Relaxed crystal structures

CaLa3Si8 (P-4m2), relaxed in r2SCAN+rVV10:
{"group": "P-4m2", "cell": {"a": 4.36, "c": 13.522}, "sites": [["Ca", "1a", 0, 0, 0], ["La", "1c", 0.5, 0.5, 0.5], ["La", "2g", 0, 0.5, 0.2475], ["Si", "2e", 0, 0, 0.4142], ["Si", "2f", 0.5, 0.5, 0.0851], ["Si", "2g", 0, 0.5, 0.6659], ["Si", "2g", 0, 0.5, 0.837]]}

CaLaRu4Si4 (P4/mmm), relaxed in r2SCAN+rVV10:
{"group": "P4/mmm", "cell": {"a": 4.208, "c": 9.722}, "sites": [["La", "1a", 0, 0, 0], ["Ca", "1d", 0.5, 0.5, 0.5], ["Ru", "4i", 0, 0.5, 0.2541], ["Si", "2h", 0.5, 0.5, 0.1436], ["Si", "2g", 0, 0, 0.3662]]}

CaLaOs4Si4 (P4/mmm), relaxed in r2SCAN+rVV10:
{"group": "P4/mmm", "cell": {"a": 4.209, "c": 9.779}, "sites": [["La", "1a", 0, 0, 0], ["Ca", "1d", 0.5, 0.5, 0.5], ["Os", "4i", 0, 0.5, 0.2538], ["Si", "2h", 0.5, 0.5, 0.1399], ["Si", "2g", 0, 0, 0.3686]]}

CaLaRuZn4 (P4/nmm), relaxed in r2SCAN+rVV10:
{"group": "P4/nmm", "origin": 2, "cell": {"a": 7.108, "c": 5.324}, "sites": [["La", "2a", 0.75, 0.25, 0], ["Ru", "2b", 0.75, 0.25, 0.5], ["Ca", "2c", 0.25, 0.25, 0.7871], ["Zn", "8j", 0.0693, 0.0693, 0.3122]]}

CaLaCo4B4 (P4/mmm), relaxed in r2SCAN+rVV10:
{"group": "P4/mmm", "cell": {"a": 3.558, "c": 9.987}, "sites": [["La", "1a", 0, 0, 0], ["Ca", "1d", 0.5, 0.5, 0.5], ["Co", "4i", 0, 0.5, 0.2568], ["B", "2h", 0.5, 0.5, 0.1728], ["B", "2g", 0, 0, 0.3372]]}

CaLaFe4B4 (P4/mmm), relaxed in r2SCAN+rVV10:
{"group": "P4/mmm", "cell": {"a": 3.629, "c": 10.044}, "sites": [["La", "1a", 0, 0, 0], ["Ca", "1d", 0.5, 0.5, 0.5], ["Fe", "4i", 0, 0.5, 0.255], ["B", "2h", 0.5, 0.5, 0.1745], ["B", "2g", 0, 0, 0.3311]]}

CaLaRu4B4 (P4/mmm), relaxed in r2SCAN+rVV10:
{"group": "P4/mmm", "cell": {"a": 4.011, "c": 9.711}, "sites": [["La", "1a", 0, 0, 0], ["Ca", "1d", 0.5, 0.5, 0.5], ["Ru", "4i", 0, 0.5, 0.2519], ["B", "2h", 0.5, 0.5, 0.1902], ["B", "2g", 0, 0, 0.3141]]}

CaLaOs4B4 (P4/mmm), relaxed in r2SCAN+rVV10:
{"group": "P4/mmm", "cell": {"a": 4.031, "c": 9.827}, "sites": [["La", "1a", 0, 0, 0], ["Ca", "1d", 0.5, 0.5, 0.5], ["Os", "4i", 0, 0.5, 0.2522], ["B", "2h", 0.5, 0.5, 0.1899], ["B", "2g", 0, 0, 0.3147]]}

CaLaIr4Be4 (P4/mmm), relaxed in r2SCAN+rVV10:
{"group": "P4/mmm", "cell": {"a": 4.178, "c": 9.207}, "sites": [["La", "1a", 0, 0, 0], ["Ca", "1d", 0.5, 0.5, 0.5], ["Ir", "4i", 0, 0.5, 0.2526], ["Be", "2h", 0.5, 0.5, 0.1745], ["Be", "2g", 0, 0, 0.34]]}

CaLaRu4Be4 (P4/mmm), relaxed in r2SCAN+rVV10:
{"group": "P4/mmm", "cell": {"a": 4.141, "c": 9.222}, "sites": [["La", "1a", 0, 0, 0], ["Ca", "1d", 0.5, 0.5, 0.5], ["Ru", "4i", 0, 0.5, 0.2482], ["Be", "2h", 0.5, 0.5, 0.16], ["Be", "2g", 0, 0, 0.3461]]}
